Relaxed surfaces of Ba3Al2Si3 (Cmcm)

Miller indices refer to the conventional cell with roughly a = 4.6 Å, b = 13.0 Å, c = 15.2 Å. A slab's termination, or an adsorbate's site, needn't be the most stable one. Unless it was free, the lattice is the bulk crystal's, which may come from another functional.

A (010) slab (8 Al, 12 Ba and 12 Si atoms), relaxed in r2SCAN:
32
Lattice="4.589 0 0 0 15.1933 0 0 0 26.9015" pbc="T T F"
Ba 0 1.569 8.009
Ba 0 6.028 8.009
Ba 2.295 11.395 8.677
Si 2.295 8.209 9.013
Si 2.295 14.581 9.013
Si 2.295 3.798 9.304
Al 0 9.036 9.95
Al 0 13.754 9.95
Al 2.295 1.479 10.502
Al 2.295 6.117 10.502
Si 0 11.395 11.116
Si 0 0.663 11.411
Si 0 6.933 11.411
Ba 0 3.798 11.714
Ba 2.295 9.175 12.467
Ba 2.295 13.615 12.467
Ba 2.295 1.578 14.435
Ba 2.295 6.019 14.435
Ba 0 11.395 15.188
Si 0 8.26 15.49
Si 0 14.53 15.49
Si 0 3.798 15.785
Al 2.295 9.076 16.4
Al 2.295 13.714 16.4
Al 0 1.439 16.952
Al 0 6.158 16.952
Si 2.295 11.395 17.597
Si 2.295 0.613 17.888
Si 2.295 6.984 17.888
Ba 2.295 3.798 18.224
Ba 0 9.166 18.893
Ba 0 13.624 18.893

A (010) slab with Ba2 beyond the crystal's formula (16 Al, 26 Ba and 24 Si atoms), relaxed in r2SCAN:
66
Lattice="4.589 0 0 0 30.3866 0 0 0 30.6603" pbc="T T F"
Ba 0 28.986 8.087
Ba 0 1.91 9.868
Ba 0 6.125 9.904
Ba 0 16.757 9.894
Ba 0 21.202 9.913
Ba 2.295 11.407 10.561
Ba 2.295 26.463 10.562
Si 2.295 29.801 10.607
Si 2.295 8.247 10.913
Si 2.295 14.578 10.895
Si 2.295 23.34 10.97
Si 2.295 3.867 11.216
Si 2.295 18.973 11.205
Al 0 29.002 11.682
Al 0 13.755 11.833
Al 0 9.058 11.863
Al 0 24.195 11.863
Al 2.295 1.421 12.286
Al 2.295 6.167 12.413
Al 2.295 16.66 12.387
Al 2.295 21.262 12.432
Si 0 11.409 13.009
Si 0 26.609 12.995
Si 0 0.659 13.211
Si 0 6.95 13.33
Si 0 15.846 13.296
Si 0 22.1 13.317
Ba 0 3.797 13.6
Ba 0 18.964 13.619
Ba 2.295 13.623 14.35
Ba 2.295 28.82 14.292
Ba 2.295 9.201 14.367
Ba 2.295 24.37 14.363
Ba 2.295 6.017 16.297
Ba 2.295 16.764 16.311
Ba 2.295 21.186 16.294
Ba 2.295 1.566 16.368
Ba 0 11.422 17.041
Ba 0 26.589 17.061
Si 0 8.287 17.343
Si 0 23.437 17.33
Si 0 14.541 17.364
Si 0 29.727 17.449
Si 0 3.778 17.666
Si 0 18.977 17.651
Al 2.295 9.124 18.228
Al 2.295 24.219 18.247
Al 2.295 13.726 18.273
Al 2.295 28.965 18.374
Al 0 6.192 18.798
Al 0 16.631 18.827
Al 0 21.328 18.798
Al 0 1.385 18.978
Si 2.295 26.52 19.444
Si 2.295 11.414 19.456
Si 2.295 7.047 19.691
Si 2.295 22.14 19.748
Si 2.295 15.809 19.766
Si 2.295 0.585 20.054
Ba 2.295 3.923 20.098
Ba 2.295 18.979 20.099
Ba 0 9.184 20.747
Ba 0 13.629 20.766
Ba 0 24.262 20.756
Ba 0 28.476 20.792
Ba 0 1.401 22.573

A (010) slab with Ba4 beyond the crystal's formula (16 Al, 28 Ba and 24 Si atoms), relaxed in r2SCAN:
68
Lattice="4.589 0 0 0 30.3866 0 0 0 30.6603" pbc="T T F"
Ba 0 24.352 8.06
Ba 0 28.908 8.125
Ba 0 20.878 9.781
Ba 0 1.928 9.915
Ba 0 16.627 9.876
Ba 0 6.124 10.005
Ba 2.295 11.362 10.636
Si 2.295 23.34 10.554
Si 2.295 29.867 10.649
Ba 2.295 26.609 10.658
Si 2.295 14.513 10.933
Si 2.295 8.234 11.038
Si 2.295 18.895 11.149
Si 2.295 3.887 11.297
Al 0 24.116 11.661
Al 0 29.067 11.745
Al 0 13.714 11.889
Al 0 9.05 11.97
Al 2.295 21.33 12.21
Al 2.295 1.459 12.34
Al 2.295 16.618 12.388
Al 2.295 6.159 12.526
Si 0 26.602 13.026
Si 0 11.392 13.101
Si 0 22.088 13.167
Si 0 0.692 13.288
Si 0 15.837 13.308
Si 0 6.95 13.44
Ba 0 18.967 13.544
Ba 0 3.815 13.694
Ba 2.295 24.361 14.254
Ba 2.295 28.815 14.336
Ba 2.295 13.61 14.398
Ba 2.295 9.187 14.476
Ba 2.295 21.2 16.184
Ba 2.295 1.571 16.325
Ba 2.295 16.777 16.263
Ba 2.295 6.026 16.407
Ba 0 26.571 16.966
Ba 0 11.42 17.116
Si 0 23.437 17.22
Si 0 14.55 17.353
Si 0 29.695 17.372
Si 0 8.299 17.493
Si 0 3.785 17.634
Si 0 18.995 17.559
Al 2.295 24.227 18.134
Al 2.295 13.768 18.272
Al 2.295 28.928 18.32
Al 2.295 9.056 18.451
Al 0 21.337 18.69
Al 0 16.673 18.771
Al 0 1.319 18.916
Al 0 6.271 19
Si 2.295 26.5 19.363
Si 2.295 11.491 19.511
Si 2.295 22.152 19.622
Si 2.295 15.873 19.727
Si 2.295 0.52 20.011
Ba 2.295 3.778 20.003
Ba 2.295 19.024 20.024
Si 2.295 7.047 20.107
Ba 0 24.263 20.655
Ba 0 28.459 20.745
Ba 0 13.759 20.784
Ba 0 9.509 20.88
Ba 0 1.478 22.535
Ba 0 6.035 22.6

A (010) slab (8 Al, 12 Ba and 12 Si atoms), relaxed in RPBE:
32
Lattice="4.6396 0 0 0 15.3138 0 0 0 27.0311" pbc="T T F"
Ba 0 1.577 8.012
Ba 0 6.08 8.012
Ba 2.32 11.485 8.676
Si 2.32 8.271 9.001
Si 2.32 14.699 9.001
Si 2.32 3.828 9.281
Al 0 9.115 9.933
Al 0 13.855 9.933
Al 2.32 1.491 10.517
Al 2.32 6.166 10.517
Si 0 11.485 11.122
Si 0 0.66 11.419
Si 0 6.997 11.419
Ba 0 3.828 11.699
Ba 2.32 9.255 12.462
Ba 2.32 13.715 12.462
Ba 2.32 1.598 14.569
Ba 2.32 6.059 14.569
Ba 0 11.485 15.332
Si 0 8.317 15.612
Si 0 14.654 15.612
Si 0 3.828 15.909
Al 2.32 9.148 16.514
Al 2.32 13.823 16.514
Al 0 1.458 17.098
Al 0 6.199 17.098
Si 2.32 11.485 17.75
Si 2.32 0.614 18.03
Si 2.32 7.042 18.03
Ba 2.32 3.828 18.355
Ba 0 9.234 19.019
Ba 0 13.737 19.019

A (010) slab with H added as an adsorbate (16 Al, 24 Ba, 1 H and 24 Si atoms), relaxed in RPBE with the first 42 atoms held:
65
Lattice="9.2792 0 0 0 15.3138 0 0 0 27.0311" pbc="T T F"
Ba 0 1.577 6.762
Ba 4.64 1.577 6.762
Ba 0 6.08 6.762
Ba 4.64 6.08 6.762
Ba 2.32 11.485 7.426
Ba 6.959 11.485 7.426
Si 2.32 8.271 7.751
Si 6.959 8.271 7.751
Si 2.32 14.699 7.751
Si 6.959 14.699 7.751
Si 2.32 3.828 8.031
Si 6.959 3.828 8.031
Al 0 9.115 8.683
Al 4.64 9.115 8.683
Al 0 13.855 8.683
Al 4.64 13.855 8.683
Al 2.32 1.491 9.267
Al 6.959 1.491 9.267
Al 2.32 6.166 9.267
Al 6.959 6.166 9.267
Si 0 11.485 9.872
Si 4.64 11.485 9.872
Si 0 0.66 10.169
Si 4.64 0.66 10.169
Si 0 6.997 10.169
Si 4.64 6.997 10.169
Ba 0 3.828 10.449
Ba 4.64 3.828 10.449
Ba 2.32 9.255 11.212
Ba 6.959 9.255 11.212
Ba 2.32 13.715 11.212
Ba 6.959 13.715 11.212
Ba 2.32 1.598 13.319
Ba 6.959 1.598 13.319
Ba 2.32 6.059 13.319
Ba 6.959 6.059 13.319
Ba 0 11.485 14.082
Ba 4.64 11.485 14.082
Si 0 8.317 14.362
Si 4.64 8.317 14.362
Si 0 14.654 14.362
Si 4.64 14.654 14.362
Si 0 3.828 14.671
Si 4.64 3.829 14.665
Al 2.306 9.147 15.267
Al 6.974 9.147 15.267
Al 2.305 13.822 15.266
Al 6.974 13.822 15.266
Al 0 1.441 15.865
Al 4.64 1.452 15.853
Al 0 6.217 15.866
Al 4.64 6.206 15.854
Si 2.344 11.485 16.411
Si 6.935 11.485 16.411
Si 2.31 0.6 16.784
Si 6.969 0.6 16.784
Si 2.31 7.056 16.787
Si 6.969 7.056 16.787
Ba 2.318 3.828 17.107
Ba 6.961 3.828 17.107
Ba 4.64 9.237 17.761
Ba 4.64 13.733 17.759
Ba 0 9.412 17.938
Ba 0 13.559 17.938
H 0 11.483 19.483

A (010) slab with H added as an adsorbate (16 Al, 24 Ba, 1 H and 24 Si atoms), relaxed in RPBE with the first 42 atoms held:
65
Lattice="9.2792 0 0 0 15.3138 0 0 0 27.0311" pbc="T T F"
Ba 0 1.577 6.762
Ba 4.64 1.577 6.762
Ba 0 6.08 6.762
Ba 4.64 6.08 6.762
Ba 2.32 11.485 7.426
Ba 6.959 11.485 7.426
Si 2.32 8.271 7.751
Si 6.959 8.271 7.751
Si 2.32 14.699 7.751
Si 6.959 14.699 7.751
Si 2.32 3.828 8.031
Si 6.959 3.828 8.031
Al 0 9.115 8.683
Al 4.64 9.115 8.683
Al 0 13.855 8.683
Al 4.64 13.855 8.683
Al 2.32 1.491 9.267
Al 6.959 1.491 9.267
Al 2.32 6.166 9.267
Al 6.959 6.166 9.267
Si 0 11.485 9.872
Si 4.64 11.485 9.872
Si 0 0.66 10.169
Si 4.64 0.66 10.169
Si 0 6.997 10.169
Si 4.64 6.997 10.169
Ba 0 3.828 10.449
Ba 4.64 3.828 10.449
Ba 2.32 9.255 11.212
Ba 6.959 9.255 11.212
Ba 2.32 13.715 11.212
Ba 6.959 13.715 11.212
Ba 2.32 1.598 13.319
Ba 6.959 1.598 13.319
Ba 2.32 6.059 13.319
Ba 6.959 6.059 13.319
Ba 0 11.485 14.082
Ba 4.64 11.485 14.082
Si 0 8.317 14.362
Si 4.64 8.317 14.362
Si 0 14.654 14.362
Si 4.64 14.654 14.362
Si 0 3.809 14.508
Si 4.64 3.83 14.626
Al 2.31 9.194 15.207
Al 6.969 9.194 15.207
Al 2.32 13.825 15.263
Al 6.959 13.825 15.263
Al 0 1.478 15.798
Al 4.64 1.474 15.829
Al 4.64 6.183 15.838
Al 0 6.039 16.001
Si 2.32 11.498 16.497
Si 6.959 11.498 16.497
Si 2.324 7.092 16.687
Si 6.955 7.092 16.687
Si 2.317 0.625 16.765
Si 6.962 0.625 16.765
Ba 2.279 3.856 17.144
Ba 7 3.856 17.144
H 0 4.966 17.462
Ba 0 9.236 17.74
Ba 4.64 9.235 17.735
Ba 0 13.764 17.757
Ba 4.64 13.758 17.76

A (010) slab with H added as an adsorbate (16 Al, 24 Ba, 1 H and 24 Si atoms), relaxed in RPBE with the first 42 atoms held:
65
Lattice="9.2792 0 0 0 15.3138 0 0 0 27.0311" pbc="T T F"
Ba 0 1.577 6.762
Ba 4.64 1.577 6.762
Ba 0 6.08 6.762
Ba 4.64 6.08 6.762
Ba 2.32 11.485 7.426
Ba 6.959 11.485 7.426
Si 2.32 8.271 7.751
Si 6.959 8.271 7.751
Si 2.32 14.699 7.751
Si 6.959 14.699 7.751
Si 2.32 3.828 8.031
Si 6.959 3.828 8.031
Al 0 9.115 8.683
Al 4.64 9.115 8.683
Al 0 13.855 8.683
Al 4.64 13.855 8.683
Al 2.32 1.491 9.267
Al 6.959 1.491 9.267
Al 2.32 6.166 9.267
Al 6.959 6.166 9.267
Si 0 11.485 9.872
Si 4.64 11.485 9.872
Si 0 0.66 10.169
Si 4.64 0.66 10.169
Si 0 6.997 10.169
Si 4.64 6.997 10.169
Ba 0 3.828 10.449
Ba 4.64 3.828 10.449
Ba 2.32 9.255 11.212
Ba 6.959 9.255 11.212
Ba 2.32 13.715 11.212
Ba 6.959 13.715 11.212
Ba 2.32 1.598 13.319
Ba 6.959 1.598 13.319
Ba 2.32 6.059 13.319
Ba 6.959 6.059 13.319
Ba 0 11.485 14.082
Ba 4.64 11.485 14.082
Si 0 8.317 14.362
Si 4.64 8.317 14.362
Si 0 14.654 14.362
Si 4.64 14.654 14.362
Si 0.008 3.817 14.705
Si 4.632 3.817 14.705
Al 2.32 9.148 15.254
Al 6.959 9.15 15.261
Al 2.32 13.764 15.283
Al 6.959 13.837 15.301
Al 4.701 1.461 15.882
Al 9.217 1.461 15.882
Al 4.644 6.206 15.863
Al 9.275 6.206 15.863
Si 2.32 11.468 16.532
Si 6.959 11.492 16.508
Si 2.32 0.607 16.789
Si 2.32 7.049 16.771
Si 6.959 7.047 16.777
Si 6.959 0.607 16.851
Ba 2.32 3.894 17.139
Ba 6.959 3.856 17.144
Ba 0 9.221 17.771
Ba 4.64 9.221 17.771
Ba 4.655 13.686 17.77
Ba 9.264 13.686 17.77
H 2.32 0.434 18.359

A (010) slab with OH added as an adsorbate (16 Al, 24 Ba, 1 H, 1 O and 24 Si atoms), relaxed in RPBE with the first 42 atoms held:
66
Lattice="9.2792 0 0 0 15.3138 0 0 0 27.0311" pbc="T T F"
Ba 0 1.577 6.762
Ba 4.64 1.577 6.762
Ba 0 6.08 6.762
Ba 4.64 6.08 6.762
Ba 2.32 11.485 7.426
Ba 6.959 11.485 7.426
Si 2.32 8.271 7.751
Si 6.959 8.271 7.751
Si 2.32 14.699 7.751
Si 6.959 14.699 7.751
Si 2.32 3.828 8.031
Si 6.959 3.828 8.031
Al 0 9.115 8.683
Al 4.64 9.115 8.683
Al 0 13.855 8.683
Al 4.64 13.855 8.683
Al 2.32 1.491 9.267
Al 6.959 1.491 9.267
Al 2.32 6.166 9.267
Al 6.959 6.166 9.267
Si 0 11.485 9.872
Si 4.64 11.485 9.872
Si 0 0.66 10.169
Si 4.64 0.66 10.169
Si 0 6.997 10.169
Si 4.64 6.997 10.169
Ba 0 3.828 10.449
Ba 4.64 3.828 10.449
Ba 2.32 9.255 11.212
Ba 6.959 9.255 11.212
Ba 2.32 13.715 11.212
Ba 6.959 13.715 11.212
Ba 2.32 1.598 13.319
Ba 6.959 1.598 13.319
Ba 2.32 6.059 13.319
Ba 6.959 6.059 13.319
Ba 0 11.485 14.082
Ba 4.64 11.485 14.082
Si 0 8.317 14.362
Si 4.64 8.317 14.362
Si 0 14.654 14.362
Si 4.64 14.654 14.362
Si 0 3.828 14.68
Si 4.64 3.829 14.672
Al 2.302 9.143 15.272
Al 6.977 9.143 15.271
Al 2.302 13.828 15.271
Al 6.977 13.828 15.27
Al 0 1.442 15.866
Al 4.64 1.452 15.854
Al 0 6.216 15.866
Al 4.64 6.205 15.854
Si 2.353 11.486 16.404
Si 6.926 11.486 16.401
Si 2.308 0.599 16.793
Si 6.971 0.599 16.793
Si 2.308 7.058 16.794
Si 6.971 7.058 16.794
Ba 2.318 3.828 17.113
Ba 6.961 3.828 17.113
Ba 4.64 9.23 17.742
Ba 4.64 13.74 17.742
Ba 0 9.453 17.983
Ba 0 13.519 17.982
O 9.266 11.485 19.626
H 0.006 11.486 20.594

A (010) slab with OH added as an adsorbate (16 Al, 24 Ba, 1 H, 1 O and 24 Si atoms), relaxed in RPBE with the first 42 atoms held:
66
Lattice="9.2792 0 0 0 15.3138 0 0 0 27.0311" pbc="T T F"
Ba 0 1.577 6.762
Ba 4.64 1.577 6.762
Ba 0 6.08 6.762
Ba 4.64 6.08 6.762
Ba 2.32 11.485 7.426
Ba 6.959 11.485 7.426
Si 2.32 8.271 7.751
Si 6.959 8.271 7.751
Si 2.32 14.699 7.751
Si 6.959 14.699 7.751
Si 2.32 3.828 8.031
Si 6.959 3.828 8.031
Al 0 9.115 8.683
Al 4.64 9.115 8.683
Al 0 13.855 8.683
Al 4.64 13.855 8.683
Al 2.32 1.491 9.267
Al 6.959 1.491 9.267
Al 2.32 6.166 9.267
Al 6.959 6.166 9.267
Si 0 11.485 9.872
Si 4.64 11.485 9.872
Si 0 0.66 10.169
Si 4.64 0.66 10.169
Si 0 6.997 10.169
Si 4.64 6.997 10.169
Ba 0 3.828 10.449
Ba 4.64 3.828 10.449
Ba 2.32 9.255 11.212
Ba 6.959 9.255 11.212
Ba 2.32 13.715 11.212
Ba 6.959 13.715 11.212
Ba 2.32 1.598 13.319
Ba 6.959 1.598 13.319
Ba 2.32 6.059 13.319
Ba 6.959 6.059 13.319
Ba 0 11.485 14.082
Ba 4.64 11.485 14.082
Si 0 8.317 14.362
Si 4.64 8.317 14.362
Si 0 14.654 14.362
Si 4.64 14.654 14.362
Si 0 3.841 14.572
Si 4.64 3.823 14.617
Al 2.311 13.767 15.205
Al 6.968 13.767 15.205
Al 2.321 9.148 15.252
Al 6.958 9.148 15.251
Al 4.639 1.461 15.844
Al 0.001 6.187 15.802
Al 4.64 6.195 15.816
Al 9.278 1.643 16.094
Si 2.326 11.465 16.487
Si 6.953 11.465 16.486
Si 2.316 0.544 16.688
Si 6.961 0.544 16.689
Si 2.32 7.044 16.753
Si 6.961 7.043 16.751
Ba 2.326 3.844 17.161
Ba 6.953 3.844 17.161
Ba 4.64 13.727 17.732
Ba 9.278 13.671 17.722
O 0 2.734 17.846
Ba 4.64 9.212 17.756
Ba 9.278 9.2 17.752
H 9.271 2.027 18.514

A (010) slab with C added as an adsorbate (16 Al, 24 Ba, 1 C and 24 Si atoms), relaxed in RPBE with the first 42 atoms held:
65
Lattice="9.2792 0 0 0 15.3138 0 0 0 27.0311" pbc="T T F"
Ba 0 1.577 6.762
Ba 4.64 1.577 6.762
Ba 0 6.08 6.762
Ba 4.64 6.08 6.762
Ba 2.32 11.485 7.426
Ba 6.959 11.485 7.426
Si 2.32 8.271 7.751
Si 6.959 8.271 7.751
Si 2.32 14.699 7.751
Si 6.959 14.699 7.751
Si 2.32 3.828 8.031
Si 6.959 3.828 8.031
Al 0 9.115 8.683
Al 4.64 9.115 8.683
Al 0 13.855 8.683
Al 4.64 13.855 8.683
Al 2.32 1.491 9.267
Al 6.959 1.491 9.267
Al 2.32 6.166 9.267
Al 6.959 6.166 9.267
Si 0 11.485 9.872
Si 4.64 11.485 9.872
Si 0 0.66 10.169
Si 4.64 0.66 10.169
Si 0 6.997 10.169
Si 4.64 6.997 10.169
Ba 0 3.828 10.449
Ba 4.64 3.828 10.449
Ba 2.32 9.255 11.212
Ba 6.959 9.255 11.212
Ba 2.32 13.715 11.212
Ba 6.959 13.715 11.212
Ba 2.32 1.598 13.319
Ba 6.959 1.598 13.319
Ba 2.32 6.059 13.319
Ba 6.959 6.059 13.319
Ba 0 11.485 14.082
Ba 4.64 11.485 14.082
Si 0 8.317 14.362
Si 4.64 8.317 14.362
Si 0 14.654 14.362
Si 4.64 14.654 14.362
Si 9.232 3.84 14.598
Si 4.633 3.817 14.696
Al 2.32 9.153 15.244
Al 6.962 9.146 15.252
Al 2.331 13.76 15.251
Al 6.98 13.844 15.315
Al -0.001 6.19 15.82
Al 4.641 6.2 15.848
Al 4.736 1.467 15.88
Al 9.099 1.479 15.902
Si 2.328 11.469 16.475
Si 6.965 11.481 16.481
Si 2.316 7.055 16.736
Si 6.972 7.048 16.767
Si 2.595 0.494 16.926
Si 6.879 0.614 16.872
Ba 2.29 3.833 17.188
Ba 6.993 3.854 17.151
C 1.139 1.429 17.326
Ba 4.639 9.198 17.75
Ba 0.01 9.259 17.75
Ba 4.73 13.599 17.786
Ba 0.075 13.942 17.783

A (010) slab with C added as an adsorbate (16 Al, 24 Ba, 1 C and 24 Si atoms), relaxed in RPBE with the first 42 atoms held:
65
Lattice="9.2792 0 0 0 15.3138 0 0 0 27.0311" pbc="T T F"
Ba 0 1.577 6.762
Ba 4.64 1.577 6.762
Ba 0 6.08 6.762
Ba 4.64 6.08 6.762
Ba 2.32 11.485 7.426
Ba 6.959 11.485 7.426
Si 2.32 8.271 7.751
Si 6.959 8.271 7.751
Si 2.32 14.699 7.751
Si 6.959 14.699 7.751
Si 2.32 3.828 8.031
Si 6.959 3.828 8.031
Al 0 9.115 8.683
Al 4.64 9.115 8.683
Al 0 13.855 8.683
Al 4.64 13.855 8.683
Al 2.32 1.491 9.267
Al 6.959 1.491 9.267
Al 2.32 6.166 9.267
Al 6.959 6.166 9.267
Si 0 11.485 9.872
Si 4.64 11.485 9.872
Si 0 0.66 10.169
Si 4.64 0.66 10.169
Si 0 6.997 10.169
Si 4.64 6.997 10.169
Ba 0 3.828 10.449
Ba 4.64 3.828 10.449
Ba 2.32 9.255 11.212
Ba 6.959 9.255 11.212
Ba 2.32 13.715 11.212
Ba 6.959 13.715 11.212
Ba 2.32 1.598 13.319
Ba 6.959 1.598 13.319
Ba 2.32 6.059 13.319
Ba 6.959 6.059 13.319
Ba 0 11.485 14.082
Ba 4.64 11.485 14.082
Si 0 8.317 14.362
Si 4.64 8.317 14.362
Si 0 14.654 14.362
Si 4.64 14.654 14.362
Si 4.65 3.828 14.682
Si 9.277 3.828 14.662
Al 2.305 9.095 15.18
Al 2.305 13.875 15.179
Al 6.956 9.153 15.331
Al 6.956 13.818 15.331
Al 9.263 1.46 15.85
Al 9.263 6.196 15.849
Al 4.658 1.444 15.861
Al 4.657 6.213 15.861
Si 2.205 11.485 16.44
Si 6.998 11.485 16.523
Si 2.315 0.615 16.736
Si 2.315 7.041 16.737
Si 6.966 0.599 16.818
Si 6.965 7.057 16.819
Ba 2.319 3.828 17.096
Ba 6.96 3.828 17.117
Ba 0.105 9.259 17.837
Ba 0.107 13.711 17.838
Ba 4.484 9.333 17.889
Ba 4.484 13.639 17.89
C 2.671 11.488 18.172
